Relaxed surfaces of TiCu (P4/nmm)

Miller indices refer to the conventional cell with roughly a = 3.1 Å, c = 5.9 Å. A slab's termination, or an adsorbate's site, needn't be the most stable one. Unless it was free, the lattice is the bulk crystal's, which may come from another functional.

A (001) slab (6 Cu and 6 Ti atoms), relaxed in r2SCAN:
12
Lattice="3.1004 0 0 0 3.1004 0 0 0 31.0225" pbc="T T F"
Cu 2.325 2.325 7.312
Ti 0.775 0.775 8.754
Ti 2.325 2.325 10.495
Cu 0.775 0.775 11.931
Cu 2.325 2.325 13.207
Ti 0.775 0.775 14.659
Ti 2.325 2.325 16.364
Cu 0.775 0.775 17.816
Cu 2.325 2.325 19.091
Ti 0.775 0.775 20.527
Ti 2.325 2.325 22.269
Cu 0.775 0.775 23.71

A (110) slab (14 Cu and 14 Ti atoms), relaxed in r2SCAN:
28
Lattice="4.3846 0 0 0 5.8681 0 0 0 27.8537" pbc="T T F"
Cu 0 0.674 7.395
Ti 2.192 2.003 7.446
Ti 0 3.865 7.446
Cu 2.192 5.194 7.395
Ti 0 2.094 9.527
Ti 2.192 3.774 9.527
Cu 2.192 0.64 9.567
Cu 0 5.228 9.567
Cu 0 0.644 11.734
Ti 2.192 2.078 11.748
Ti 0 3.79 11.748
Cu 2.192 5.224 11.734
Cu 2.192 0.638 13.927
Ti 0 2.076 13.927
Ti 2.192 3.792 13.927
Cu 0 5.231 13.927
Cu 0 0.644 16.12
Ti 2.192 2.078 16.106
Ti 0 3.79 16.106
Cu 2.192 5.224 16.12
Cu 2.192 0.64 18.286
Ti 0 2.094 18.327
Ti 2.192 3.774 18.327
Cu 0 5.228 18.286
Ti 2.192 2.003 20.408
Ti 0 3.865 20.408
Cu 0 0.674 20.458
Cu 2.192 5.194 20.458

A (102) slab (14 Cu and 14 Ti atoms), relaxed in r2SCAN:
28
Lattice="3.1004 0 0 0 8.5372 0 0 0 27.6643" pbc="T T F"
Cu 0.775 6.005 7.41
Ti 2.325 8.22 7.444
Ti 0.775 1.97 7.573
Cu 2.325 4.093 7.57
Cu 0.775 3.874 9.506
Ti 2.325 6.047 9.459
Cu 2.325 1.889 9.643
Ti 0.775 8.338 9.709
Cu 0.775 1.657 11.643
Ti 2.325 3.766 11.619
Ti 0.775 6.069 11.773
Cu 2.325 8.185 11.797
Ti 2.325 1.52 13.75
Cu 0.775 7.94 13.783
Ti 0.775 3.825 13.914
Cu 2.325 5.942 13.881
Cu 0.775 5.697 15.867
Ti 2.325 7.814 15.892
Ti 0.775 1.578 16.046
Cu 2.325 3.688 16.021
Cu 0.775 3.456 18.021
Ti 2.325 5.544 17.955
Cu 2.325 1.471 18.158
Ti 0.775 7.836 18.206
Cu 0.775 1.252 20.094
Ti 2.325 3.375 20.091
Ti 0.775 5.662 20.221
Cu 2.325 7.877 20.254

A (101) slab (12 Cu and 12 Ti atoms), relaxed in r2SCAN with the first 10 atoms held:
24
Lattice="3.1004 0 0 0 6.6368 0 0 0 30.4484" pbc="T T F"
Cu 2.325 2.087 12.133
Ti 0.775 0.092 12.833
Ti 2.325 4.491 13.403
Cu 0.775 2.496 14.103
Cu 2.325 0.639 14.875
Ti 0.775 5.281 15.574
Ti 2.325 3.043 16.145
Cu 0.775 1.048 16.844
Cu 2.325 5.827 17.616
Ti 0.775 3.832 18.315
Ti 0.775 2.995 7.474
Ti 2.325 0.764 7.961
Cu 0.775 5.35 8.632
Cu 2.325 3.526 9.425
Ti 0.775 1.543 10.111
Ti 2.325 5.948 10.653
Cu 0.775 3.953 11.367
Ti 2.325 1.577 18.851
Cu 0.775 6.262 19.633
Cu 2.325 4.42 20.341
Ti 0.775 2.347 20.972
Ti 2.325 0.173 21.69
Cu 0.775 4.693 22.278
Cu 2.325 2.794 22.914
